Relaxed structures: I41/amd HfSiO4(100) on R-3m Al4C3(0001)

1 cell of HfSiO4(100) on 4 of Al4C3(0001), with [001] along [10-10]; the film is strained by +1.6% and −3.2% in the plane and +1.1% along its normal. The learned potential PET-MAD placed the film on the substrate, for up to three pairs of terminations. DFT then relaxed up to 6 Å on each side of the interface, with the rest of the substrate held and the rest of the film rigid, and the same atoms of each slab alone.

The interface (48 Al, 36 C, 12 Hf, 48 O and 12 Si atoms), relaxed in r2SCAN+rVV10:
156
Lattice="0 5.7685 0 -6.6608 0 0 0 0 57.6" pbc="T T F"
Al -3.332 1.918 6.818
Al -0.002 1.918 6.818
Al -4.997 4.802 6.818
Al -1.667 4.802 6.818
C -4.997 2.879 7.054
C -1.667 2.879 7.054
C -3.332 5.763 7.054
C -0.002 5.763 7.054
Al -4.994 2.881 8.996
Al -1.663 2.881 8.996
Al -6.659 5.765 8.996
Al -3.329 5.765 8.996
C -3.33 1.919 10.003
C 0 1.919 10.003
C -4.996 4.804 10.003
C -1.665 4.804 10.003
Al -4.994 0.957 10.984
Al -1.664 0.957 10.984
Al -6.66 3.841 10.984
Al -3.329 3.841 10.984
C -4.996 0.961 12.893
C -1.665 0.961 12.893
C -3.33 3.846 12.893
C 0 3.846 12.893
Al -3.33 1.923 13.231
Al 0 1.923 13.231
Al -4.996 4.807 13.231
Al -1.665 4.807 13.231
Al -4.996 0.961 15.049
Al -1.665 0.961 15.049
Al -3.33 3.846 15.049
Al 0 3.846 15.049
C -3.33 1.923 15.386
C 0 1.923 15.386
C -4.996 4.807 15.386
C -1.665 4.807 15.386
Al -3.33 1.923 17.299
Al 0 1.923 17.299
Al -4.996 4.807 17.299
Al -1.665 4.807 17.299
C -4.996 0.961 18.29
C -1.665 0.961 18.29
C -3.33 3.846 18.29
C 0 3.846 18.29
Al -3.33 0 19.281
Al 0 0 19.281
Al -4.996 2.884 19.281
Al -1.665 2.884 19.281
C -3.33 0 21.193
C 0 0 21.193
C -4.996 2.884 21.193
C -1.665 2.884 21.193
Al -4.996 0.961 21.53
Al -1.665 0.961 21.53
Al -3.33 3.846 21.53
Al 0 3.846 21.53
Al -3.33 0 23.349
Al 0 0 23.349
Al -4.996 2.884 23.349
Al -1.665 2.884 23.349
C -4.996 0.961 23.686
C -1.665 0.961 23.686
C -3.33 3.846 23.686
C 0 3.846 23.686
Al -4.999 0.984 25.591
Al -1.662 0.984 25.591
Al -3.331 3.839 25.606
Al 0 3.824 25.611
C -3.331 0.029 26.557
C 0 0.029 26.572
C -5 2.869 26.612
C -1.662 2.869 26.612
Al -4.991 4.848 27.548
Al -1.671 4.849 27.549
Al -3.331 1.908 27.616
Al 0 1.889 27.651
C -4.981 4.831 29.428
C -1.681 4.832 29.428
C -3.331 1.947 29.596
C -0.001 1.917 29.678
Al -4.99 2.942 29.676
Al -1.672 2.942 29.676
Al 0 5.67 29.902
Al -3.331 5.756 29.859
O -3.332 0.098 31.757
O 0 5.081 31.768
O -4.548 3.662 32.842
O -2.116 3.661 32.839
Si -0.002 0.406 32.933
O -5.444 1.47 32.94
O -1.219 1.471 32.937
Hf -3.331 1.83 32.912
Hf -0.001 3.302 32.943
Si -3.331 4.731 32.883
O -0.005 5.135 34.178
O -3.328 5.732 34.159
O -3.332 2.235 34.992
O -0.001 2.894 35.006
Hf -3.331 0.392 36.228
O -5.43 0.798 36.227
O -1.235 0.808 36.235
Si -6.659 1.838 36.23
Si -3.335 3.28 36.226
O -4.562 4.323 36.228
O -2.098 4.314 36.235
Hf -0.001 4.727 36.242
O -3.357 2.244 37.46
O -6.636 2.878 37.459
O -0.023 5.127 38.313
O -3.311 5.763 38.313
Si -6.658 0.4 39.542
O -5.418 1.431 39.544
O -1.22 1.443 39.541
Hf -3.327 1.839 39.543
Hf -0.005 3.282 39.543
O -4.575 3.69 39.545
O -2.112 3.681 39.54
Si -3.336 4.722 39.543
O -0.026 5.128 40.773
O -3.306 5.762 40.773
O -3.354 2.243 41.626
O -6.642 2.879 41.626
Hf -3.335 0.398 42.856
O -5.442 0.796 42.854
O -1.244 0.805 42.859
Si -0.005 1.838 42.856
Si -3.327 3.284 42.856
O -4.55 4.327 42.854
O -2.088 4.315 42.858
Hf -6.658 4.723 42.856
O -3.357 2.244 44.086
O -6.636 2.878 44.086
O -0.023 5.127 44.939
O -3.311 5.763 44.939
Si -0.005 0.397 46.164
O -5.428 1.427 46.164
O -1.234 1.435 46.168
Hf -3.333 1.857 46.177
Hf -0.001 3.264 46.176
O -4.567 3.695 46.166
O -2.099 3.687 46.167
Si -3.329 4.725 46.164
O -3.333 0.015 47.387
O -0.002 5.107 47.388
O -3.333 2.292 48.254
O -0.001 2.829 48.253
Hf -3.332 0.438 49.425
Hf -0.001 4.68 49.425
O -5.463 0.771 49.612
O -1.201 0.771 49.611
Si -0.001 1.884 49.611
Si -3.332 3.235 49.612
O -2.132 4.349 49.613
O -4.53 4.35 49.615
O -3.33 2.05 50.688
O -0.002 3.069 50.688

The strained slab of I41/amd HfSiO4(100) alone (12 Hf, 48 O and 12 Si atoms), relaxed in r2SCAN+rVV10:
72
Lattice="0 5.7685 0 -6.6608 0 0 0 0 32" pbc="T T F"
O -3.336 0.261 6.52
O -0.003 4.999 6.519
Si -0.005 0.421 7.59
O -5.468 1.536 7.594
O -1.201 1.538 7.59
O -4.532 3.723 7.595
O -2.138 3.723 7.591
Si -3.334 4.839 7.59
Hf -3.335 1.874 7.774
Hf -0.005 3.386 7.774
O -3.331 0.012 8.948
O -0.008 5.248 8.947
O -3.335 2.289 9.813
O -0.005 2.971 9.813
Hf -3.335 0.451 11.024
O -5.433 0.87 11.026
O -1.24 0.88 11.034
Si -0.001 1.91 11.035
Si -3.338 3.351 11.035
O -4.568 4.39 11.026
O -2.1 4.381 11.034
Hf -0.005 4.81 11.024
O -3.36 2.314 12.26
O -6.64 2.947 12.26
O -3.315 0.064 13.113
O -0.027 5.197 13.113
Si -0.001 0.469 14.343
O -5.422 1.5 14.345
O -1.224 1.512 14.342
Hf -3.331 1.908 14.344
Hf -0.009 3.351 14.344
O -2.116 3.75 14.341
O -4.579 3.759 14.346
Si -3.339 4.792 14.343
O -3.309 0.063 15.573
O -0.03 5.198 15.574
O -3.357 2.312 16.426
O -6.646 2.948 16.427
Hf -3.339 0.467 17.657
O -5.446 0.866 17.654
O -1.248 0.875 17.659
Si -0.009 1.907 17.656
Si -3.331 3.353 17.656
O -4.554 4.397 17.655
O -2.091 4.385 17.658
Hf -0.001 4.792 17.657
O -3.36 2.314 18.887
O -6.64 2.947 18.886
O -3.315 0.064 19.74
O -0.027 5.197 19.739
Si -0.009 0.466 20.965
O -5.432 1.496 20.964
O -1.238 1.505 20.969
Hf -3.336 1.926 20.978
Hf -0.005 3.334 20.977
O -4.57 3.765 20.967
O -2.103 3.756 20.968
Si -3.332 4.794 20.965
O -3.337 0.084 22.188
O -0.006 5.177 22.189
O -3.337 2.361 23.054
O -0.005 2.898 23.053
Hf -3.335 0.507 24.225
Hf -0.005 4.749 24.225
O -5.466 0.84 24.412
O -1.204 0.84 24.412
Si -0.004 1.953 24.411
Si -3.336 3.304 24.413
O -4.534 4.42 24.415
O -2.136 4.418 24.413
O -3.334 2.12 25.488
O -0.006 3.138 25.488
